Relaxed surfaces of WS2O9 (P21/c)

Miller indices refer to the conventional cell with roughly a = 7.6 Å, b = 11.9 Å, c = 9.1 Å, beta = 123.8°. A slab's termination, or an adsorbate's site, needn't be the most stable one. Unless it was free, the lattice is the bulk crystal's, which may come from another functional.

A (12-1) slab (180 O, 40 S and 20 W atoms), relaxed in r2SCAN:
240
Lattice="7.8444 0 0 3.112 19.04 0 0 0 42.0176" pbc="T T F"
O 7.655 12.499 7.502
S 8.197 12.045 8.728
O 9.404 11.314 8.806
O 5.829 8.177 9.582
O 7.067 11.354 9.622
O 8.368 17.015 9.611
O 8.239 13.27 9.783
O 6.746 0.108 9.95
O 3.595 9.027 10.194
O 4.086 6.605 10.348
S 4.648 8.089 10.359
O 5.108 1.899 10.501
O 5.403 13.485 10.507
O 1.943 2.67 10.648
O 1.005 4.973 10.621
O 3.534 17.238 10.648
O 1.764 0.29 10.655
W 9.396 17.376 10.873
S 6.131 1.06 10.98
W 6.805 12.72 10.992
O 9.792 15.378 11.156
S 1.879 4.086 11.272
O 3.281 4.501 11.432
S 4.638 18.014 11.364
O 5.768 17.181 11.485
O 7.225 1.722 11.687
O 5.914 10.958 11.673
O 7.532 14.55 11.729
O 4.999 7.961 11.91
O 8.702 18.937 11.892
O 5.828 5.261 12.072
O 8.035 8.069 12.145
W 4.396 6.117 12.237
W 1.52 1.588 12.293
S 8.784 15.123 12.277
O 2.346 6.991 12.44
O 8.458 16.625 12.497
O 1.36 3.563 12.637
O 4.044 18.577 12.641
O 3.07 1.353 12.868
S 8.989 7.548 13.041
O 6.817 12.547 13.014
S 6.05 11.207 13.158
O 9.322 14.451 13.39
O 4.671 11.541 13.643
O 3.675 5.011 13.859
O 6.728 10.243 13.923
O 8.417 6.495 14.031
O 0.714 1.661 14.116
O 4.813 6.973 14.073
O 6.563 3.089 14.183
O 1.562 8.535 14.158
O 2.188 11.866 14.677
O 4.3 13.734 14.748
S 7.235 2.008 14.777
O 6.475 0.693 14.856
S 4.151 5.932 14.98
O 6.625 18.103 15.191
O 3.963 9.844 15.367
W 3.695 11.878 15.401
O 2.976 6.564 15.613
O 7.571 15.848 15.631
O 2.927 15.565 15.71
W 8.831 7.435 15.764
O 5.019 5.322 15.917
O 7.332 8.137 16.017
S 3.874 14.552 15.978
S 7.417 17.305 16.041
O 7.47 13.503 16.114
O 8.254 5.496 16.226
O 8.828 17.796 16.191
O 7.538 2.136 16.258
O 5.709 11.832 16.289
O 2.706 2.341 16.616
O 1.985 9.015 16.565
S 3.374 9.528 16.743
O 5.077 15.029 16.665
O 3.525 18.533 16.691
O 3.311 13.349 16.757
W 6.804 0.298 16.873
S 6.936 12.307 16.933
O 4.871 1.347 17.01
O 3.188 10.985 17.172
O 7.893 11.301 17.181
O 6.855 17.049 17.426
W 7.132 14.986 17.461
S 3.632 1.889 17.58
O 4.19 8.742 17.576
S 8.435 5.584 17.73
O 1.278 6.934 17.768
O 8.67 15.041 18.112
O 6.561 13.152 18.163
O 1.284 4.522 18.341
O 7.035 5.77 18.264
O 7.247 1.355 18.545
O 3.064 0.844 18.566
O 9.281 18.399 18.57
O 3.986 2.913 18.668
O 4.055 16.555 19.123
O 6.212 15.412 19.195
O 4.58 6.199 19.281
O 6.746 8.036 19.277
S 6.631 0.407 19.6
O 9.269 12.429 19.749
O 4.186 14.147 19.705
S 4.809 15.533 19.73
O 6.367 4.159 20.029
W 6.102 6.221 19.971
O 5.447 1.045 20.176
O 5.418 9.92 20.195
O 2.299 10.153 20.241
W 3.379 1.844 20.309
O 1.849 2.487 20.482
S 6.349 8.899 20.487
S 2.138 11.609 20.644
O 10.671 18.972 20.551
O 2.079 7.794 20.718
O 5.981 18.93 20.778
O 8.126 6.149 20.86
O 3.543 12.086 20.917
O 4.302 3.432 21.1
O 7.563 9.37 21.158
O 4.975 15.629 21.24
O 5.765 7.724 21.299
S 5.707 3.909 21.373
S 1.496 6.62 21.531
O 5.996 13.031 21.535
O 8.13 15.586 21.467
W 4.465 13.675 21.709
O 5.545 5.365 21.776
O 2.426 5.598 21.822
O 2.398 14.473 21.842
W 1.743 9.297 22.047
O 9.322 11.359 21.989
O 3.658 1.371 22.312
O 6.42 3.089 22.268
S 6.148 19.026 22.288
S 9.058 15.111 22.418
O 8.943 7.483 22.74
O 3.264 9.32 22.737
O 1.632 0.107 22.823
O 6.901 18.003 22.895
O 3.858 12.605 23.349
O 9.52 16.159 23.448
O 8.441 14.163 23.473
O 4.781 14.675 23.452
O 6.56 10.997 23.676
O 8.654 9.748 23.753
O 7.019 0.478 23.905
O 1.284 2.366 23.854
O 6.566 8.584 24.249
S 7.254 9.934 24.287
O 3.654 6.777 24.442
S 4.213 13.629 24.438
W 0.712 0.532 24.557
O 4.102 17.51 24.591
O 7.796 4.217 24.837
O 4.657 4.533 24.846
O 2.973 14.171 25.008
S 0.908 3.212 25.084
W 8.885 15.22 25.145
O 4.533 2.17 25.261
S 4.47 5.991 25.275
O 7.432 16.026 25.326
O 2.768 0.489 25.353
O 5.139 13.178 25.401
O 5.86 6.504 25.453
O 2.135 3.686 25.728
O 7.435 10.023 25.792
O 8.151 13.382 25.76
O 9.973 16.763 25.826
O 0.375 2.016 25.903
S 3.971 0.966 26.04
O 8.357 7.382 26.001
S 3.54 17.253 25.977
O 2.826 10.196 26.1
W 6.858 8.084 26.254
O 8.029 18.993 26.307
O 4.869 8.955 26.405
O 3.385 18.711 26.387
W 4.15 3.64 26.617
O 3.882 5.675 26.65
O 4.331 16.455 26.827
S 3.693 9.587 27.037
S 8.454 13.511 27.24
O 9.214 14.825 27.162
O 3.544 1.785 27.27
O 5.657 3.652 27.34
O 9.126 12.43 27.835
O 6.283 6.984 27.859
O 3.031 8.546 27.944
O 7.131 13.858 27.902
O 7.271 9.023 27.986
O 1.116 5.276 28.095
O 4.17 10.507 28.159
O 3.173 3.978 28.374
O 6.367 1.067 28.628
S 1.795 4.311 28.86
O 1.027 2.971 29.003
S 6.7 7.97 28.977
O 4.774 14.166 29.149
O 6.484 11.955 29.38
O 6.912 15.981 29.376
O 10.343 17.933 29.52
O 5.499 8.527 29.577
S 6.905 0.396 29.741
W 6.325 13.93 29.725
W 3.449 9.402 29.78
O 7.653 7.449 29.873
O 2.017 10.257 29.946
O 2.845 7.557 30.107
O 10.099 15.621 30.125
O 0.312 0.969 30.288
O 1.93 4.561 30.345
O 8.464 13.796 30.33
O 5.188 17.377 30.532
O 4.564 11.018 30.586
S 5.965 11.432 30.746
S 6.319 16.544 30.654
O 5.897 0.141 30.861
W 1.039 2.799 31.026
S 9.558 14.458 31.038
W 9.405 17.183 31.145
O 6.839 10.546 31.397
O 5.901 12.848 31.369
O 6.08 15.228 31.363
O 7.423 17.32 31.369
O 2.441 2.033 31.511
O 2.736 13.62 31.517
S 3.196 7.429 31.658
O 3.759 8.913 31.67
O 4.25 6.491 31.823
O 8.942 15.41 32.068
O 7.45 2.248 32.235
O 0.777 4.164 32.395
O 2.015 7.342 32.436
O 10.432 17.544 32.407
O 6.285 4.204 33.212
S 7.492 3.474 33.29
O 8.034 3.02 34.515

A (111) slab (108 O, 24 S and 12 W atoms), relaxed in r2SCAN with the first 82 atoms held:
144
Lattice="14.3885 0 0 -6.952 13.2718 0 0 0 29.4712" pbc="T T F"
O 4.053 8.003 11.93
W 2.197 4.84 12.04
O 1.891 6.865 12.013
O -3.219 10.057 12.077
O -1.996 4.686 12.239
O 9.012 0.91 12.443
O 3.735 3.518 12.442
S 13.262 0.378 12.627
O 0.133 1.256 12.711
W 8.765 5.59 12.695
O 2.622 1.437 12.848
S 3.128 7.295 12.819
O 8.638 7.651 12.796
S 7.121 7.773 12.753
O -0.34 12.792 12.789
O 6.821 6.286 12.871
O 10.649 6.323 12.902
O 7.055 12.327 12.91
O -3.505 12.364 12.941
O 7.645 3.941 12.964
O 3.655 5.858 13.024
O -5.323 10.999 13.016
S 0.187 11.355 12.994
O 10.134 4.122 13.101
S -3.806 10.877 13.059
W -5.449 13.06 13.118
S 11.394 5 13.185
O 6.532 1.86 13.371
O 1.256 4.468 13.369
O 12.263 0.692 13.574
O 6.535 8.593 13.735
W 8.071 0.538 13.772
O 1.425 11.785 13.8
O -0.738 10.647 13.882
O 2.839 7.98 14.018
S 7.111 3.079 14.075
O -0.103 7.001 14.513
O -3.498 10.456 14.47
O -2.522 5.024 14.572
O 8.291 2.368 14.72
O 4.64 10.845 14.687
O -2.145 8.389 14.751
O -5.445 13.183 14.784
O 8.668 5.733 14.9
O 9.644 0.3 15.002
O 6.249 3.755 14.959
S -0.965 7.677 15.397
O 3.308 2.776 15.453
O 6.884 0.11 15.589
O -0.388 2.164 15.736
W -1.924 10.218 15.699
O -2.23 12.244 15.671
O 8.272 10.065 15.897
O 4.891 6.288 16.102
O -0.386 8.897 16.1
S 9.141 5.756 16.286
O 2.491 4.899 16.447
O 10.401 6.635 16.37
W 4.644 10.968 16.353
S 3 13.151 16.412
O -1.499 6.815 16.507
O 2.7 11.664 16.53
S -0.993 12.673 16.477
O 4.517 13.03 16.455
O 9.886 4.434 16.569
O -0.674 4.471 16.6
O 3.524 9.32 16.623
O 6.528 11.701 16.561
S -0.975 2.984 16.718
O 11.897 3.105 16.675
S 3.018 3.462 16.653
O -0.466 11.236 16.683
W -2.618 5.167 16.776
O 6.013 9.5 16.76
S 7.273 10.379 16.844
O 2.411 7.238 17.029
O -2.865 9.847 17.028
O 8.142 6.07 17.233
O 9.366 0.699 17.394
W 3.95 5.917 17.431
O 2.093 2.753 17.541
O 4.256 3.891 17.458
O 13.021 0.131 7.339
O 10.747 3.035 7.936
O 4.39 5.261 8.151
O -4.778 12.665 8.63
O 6.175 8.62 8.74
W 12.909 0.323 8.998
O 11.01 0.883 9.124
O 12.779 2.294 9.135
S 11.197 2.453 9.148
O 3.669 7.427 9.138
O 4.869 11.822 9.226
O 0.437 1.036 9.303
S 4.139 5.985 9.331
O 7.341 12.096 9.449
S -5.803 12.971 9.549
O 3.749 9.746 9.635
W 5.212 8.409 10.086
O 3.139 5.301 10.213
O 5.37 6.328 10.172
S 4.342 10.987 10.325
O 10.765 2.976 10.398
O 3.907 1.687 10.77
O 8.751 5.47 11.03
O 5.514 10.222 10.967
O -5.336 12.963 10.957
O 12.794 0.345 11.25
O 1.89 3.091 11.158
O 3.489 11.622 11.247
O 6.794 8.149 11.33
S 3.103 2.305 11.741
O 0.482 10.666 11.8
O 5.664 0.09 17.671
S 3.043 8.452 17.731
O -0.647 2.608 18.141
O 7.741 10.412 18.221
O -4.295 12.407 18.224
O 4.256 7.665 18.313
O -2.605 5.287 18.441
O 0.632 0.534 18.504
O 4.531 11.065 18.515
O 2.24 9.069 18.701
O 9.77 7.78 19.073
S -5.148 13.042 19.146
O 0.776 4.428 19.299
O 3.007 5.455 19.258
W 0.934 2.348 19.385
O 2.398 1.01 19.836
S 4.997 11.057 19.922
O 6.242 11.933 20.022
S 2.007 4.772 20.141
O 5.709 9.721 20.168
O -5.674 12.206 20.245
O 2.478 3.33 20.333
S 9.338 8.304 20.323
O 7.756 8.463 20.336
O -4.864 9.874 20.347
W 7.626 10.433 20.473
O -0.028 2.137 20.731
O 3.972 11.363 20.842
O 1.757 5.495 21.32
O 9.788 7.722 21.535
O 7.514 10.626 22.132
